Relaxed surfaces of CsLiZn3O4 (Cm)

Miller indices refer to the conventional cell with roughly a = 11.9 Å, b = 3.5 Å, c = 8.4 Å, beta = 134.9°. A slab's termination, or an adsorbate's site, needn't be the most stable one. Unless it was free, the lattice is the bulk crystal's, which may come from another functional.

A (20-1) slab (6 Cs, 6 Li, 24 O and 18 Zn atoms), relaxed in r2SCAN with the first 28 atoms held:
54
Lattice="6.1228 0 0 1.9598 6.645 0 0 0 33.8309" pbc="T T F"
Zn 3.586 0.748 12.748
Zn 4.566 4.071 12.748
O 3.125 2.69 12.862
O 4.105 6.012 12.862
Cs 6.573 1.673 14.007
Cs 7.553 4.996 14.007
O 3.876 0.663 14.866
O 4.856 3.985 14.866
Zn 3.545 2.566 15.117
Zn 4.525 5.889 15.117
O 2.033 3.012 16.241
O 3.013 6.334 16.241
Li 4.908 0.358 16.575
Li 5.888 3.681 16.575
Zn 1.341 1.41 17.175
Zn 2.321 4.733 17.175
O 5.545 1.976 17.435
O 6.525 5.299 17.435
Zn 4.04 2.42 18.565
Zn 5.02 5.743 18.565
O 2.6 1.039 18.679
O 3.579 4.362 18.679
Cs 6.047 0.022 19.824
Cs 7.027 3.345 19.824
O 4.33 2.335 20.683
O 5.31 5.657 20.683
Zn 3.019 0.915 20.934
Zn 3.999 4.238 20.934
Cs 6.058 0.008 8.081
O 4.441 2.268 9.298
O 5.38 5.673 9.263
Zn 4.344 4.125 9.609
Zn 3.25 0.866 9.7
O 1.519 1.339 10.448
O 2.588 4.675 10.397
Li 6.563 5.269 10.738
Li 5.641 1.97 10.756
Zn 1.89 3.079 11.25
Zn 2.863 6.355 11.336
O 5.113 0.281 11.683
O 6.101 3.635 11.689
O 1.577 1.33 22.173
O 2.629 4.652 22.268
Li 5.273 2.042 22.427
Li 6.245 5.396 22.371
Zn 1.618 3.086 23.07
Zn 2.633 6.496 23.121
O 5.9 3.711 23.203
O 4.899 0.326 23.271
Zn 4.159 4.176 23.896
Zn 3.202 0.882 24.047
O 2.96 2.751 24.486
O 3.985 6.038 24.514
Cs 7.279 5.006 25.703

A (010) slab (6 Cs, 6 Li, 24 O and 18 Zn atoms), relaxed in r2SCAN:
54
Lattice="8.2394 0 0 -0.0788 8.2922 0 0 0 25.0399" pbc="T T F"
Cs 0.084 0.008 7.702
O 1.645 3.109 8.213
O 6.311 4.997 8.219
O 3 6.317 8.244
O 4.953 1.827 8.27
Li 4.923 6.399 8.256
Zn 3.095 1.939 8.411
Zn 6.361 3.177 8.43
Zn 1.697 4.959 8.382
O 2.365 0.82 9.882
Zn 5.527 0.898 9.92
O 7.217 2.203 9.9
Li 0.891 2.63 9.915
Zn 7.001 5.73 9.872
O 0.721 5.858 9.901
Zn 2.649 7.213 9.89
O 5.723 7.304 9.865
Cs 4.097 4.253 10.144
Cs -0.074 8.268 11.499
O 4.877 1.716 11.646
Zn 6.805 3.015 11.643
O 1.649 3.195 11.65
Zn 2.884 1.595 11.658
O 6.49 4.928 11.654
Zn 1.322 5.112 11.659
O 3.041 6.427 11.657
Li 5.023 6.869 11.653
O 2.409 0.782 13.386
Zn 5.481 0.966 13.381
O 7.2 2.281 13.383
Li 0.943 2.723 13.387
Zn 6.964 5.741 13.382
O 0.718 5.862 13.394
Zn 2.646 7.162 13.397
O 5.729 7.341 13.39
Cs 4.085 4.122 13.541
Cs 0.017 0.107 14.896
O 4.88 1.712 15.139
Zn 6.808 3.067 15.15
Zn 1.368 5.044 15.12
O 3.058 6.349 15.14
Li 4.971 6.776 15.125
Zn 2.92 1.584 15.168
O 1.643 3.158 15.175
O 6.445 4.967 15.158
Zn 7.175 6.085 16.629
Zn 2.201 7.323 16.61
Zn 5.857 0.813 16.658
O 2.23 0.851 16.821
O 7.159 2.171 16.796
Li 0.843 2.252 16.784
O 0.794 5.973 16.77
O 5.725 7.255 16.826
Cs 4.165 4.154 17.338

A (20-1) slab (3 Cs, 3 Li, 12 O and 9 Zn atoms), relaxed in r2SCAN with the first 12 atoms held:
27
Lattice="3.464 0 0 -1.732 5.8727 0 0 0 32.6861" pbc="T T F"
Zn 1.732 3.228 12.748
O 0 2.237 12.862
Cs 0 5.831 14.007
O 1.732 3.53 14.866
Zn 0 2.674 15.117
O 0 1.098 16.241
Li 1.732 4.606 16.575
Zn 1.732 0.887 17.175
O 0 4.76 17.435
Zn 0 3.19 18.565
O 1.732 2.199 18.679
Cs 1.732 5.793 19.824
Cs 0 0.047 8.043
O 0 3.7 9.186
Zn 1.732 3.046 9.753
O 1.732 1.15 10.349
Li 0 4.849 10.752
Zn 0 0.96 11.341
O 1.732 4.766 11.528
O 0 3.478 20.626
Zn 1.732 2.665 21.038
O 1.732 1.044 22.069
Li 0 4.645 22.322
O 1.732 4.673 23.024
Zn -0.001 0.741 23.115
Zn 1.732 3.049 24.034
O 0 2.3 24.259

A (100) slab (6 Cs, 6 Li, 24 O and 18 Zn atoms), relaxed in r2SCAN with the first 20 atoms held:
54
Lattice="6.9279 0 0 0 8.2926 0 0 0 28.7385" pbc="T T F"
Cs 1.732 4.182 12.309
Cs 5.196 4.182 12.309
O 0 6.609 13.092
O 3.464 6.609 13.092
Li 0 1.507 13.281
Li 3.464 1.507 13.281
Zn 1.732 7.395 13.706
Zn 5.196 7.395 13.706
O 1.732 1.014 14.001
O 5.196 1.014 14.001
O 0 3.427 14.701
O 3.464 3.427 14.701
Zn 0 5.339 15.005
Zn 3.464 5.339 15.005
Zn 1.732 2.622 15.219
Zn 5.196 2.622 15.219
O 1.732 6.125 15.428
O 5.196 6.125 15.428
Cs 0 0.075 16.429
Cs 3.464 0.075 16.429
Cs 0.002 0.463 7.902
O 1.703 2.481 9.108
O 5.225 2.48 9.108
Zn 3.464 3.189 9.521
Li 1.75 5.721 9.517
Li 5.178 5.722 9.517
Zn 0 3.267 9.633
O 0 5.191 9.945
O 3.464 5.136 9.971
O 1.72 7.557 10.473
O 5.207 7.556 10.473
Zn 1.757 1.226 10.732
Zn 5.172 1.225 10.731
Zn 3.463 6.882 11.034
Zn 0 6.875 11.078
O 0 1.894 11.397
O 3.464 1.904 11.419
O 5.196 2.549 17.235
Li 5.196 5.235 17.226
Li 1.732 5.321 17.216
O 1.732 2.499 17.254
Zn 3.472 3.18 17.938
Zn 6.92 3.18 17.938
O 0.024 5.132 18.115
O 3.44 5.132 18.115
Zn 3.512 6.74 19.092
Zn 6.88 6.74 19.092
Zn 1.732 1.162 19.301
O 1.732 7.504 19.283
O 5.196 7.625 19.282
Zn 5.196 1.319 19.429
O 0.037 2.014 19.618
O 3.427 2.013 19.618
Cs 1.733 4.143 20.76

A (40-1) slab (4 Cs, 4 Li, 16 O and 12 Zn atoms), relaxed in r2SCAN with the first 18 atoms held:
36
Lattice="3.464 0 0 -1.732 13.1405 0 0 0 25.6699" pbc="T T F"
Li 1.732 5.635 10.79
Zn 1.732 9.815 11.226
O 0 10.693 11.381
O 1.732 7.904 11.537
O 1.732 2.546 11.611
O 0 5.392 11.629
Cs 1.732 13.136 11.629
Zn 0 3.485 11.947
Zn 0 7.301 12.281
Li 0 10.901 13.389
Zn 1.732 1.94 13.826
O 0 2.818 13.981
O 1.732 0.029 14.136
Cs 1.732 5.262 14.228
O 0 7.812 14.211
O 1.732 10.658 14.228
Zn 1.732 8.751 14.547
Zn 1.732 12.567 14.88
Li 0 0.529 8.428
Cs 0 7.95 8.676
Zn 0 4.505 8.852
O 1.732 5.315 8.908
O 0 2.576 8.958
O 1.732 0.105 9.09
O 1.732 10.365 9.139
Zn 0 11.288 9.324
Zn 1.732 2.052 9.616
Li 0 2.883 15.893
Zn 0 7.283 16.426
O 1.732 8.136 16.569
O 1.732 2.8 16.666
O 0 0.03 16.797
Zn 1.732 0.911 16.803
O 0 5.393 17.059
Cs 0 10.539 17.056
Zn 1.732 4.601 17.289
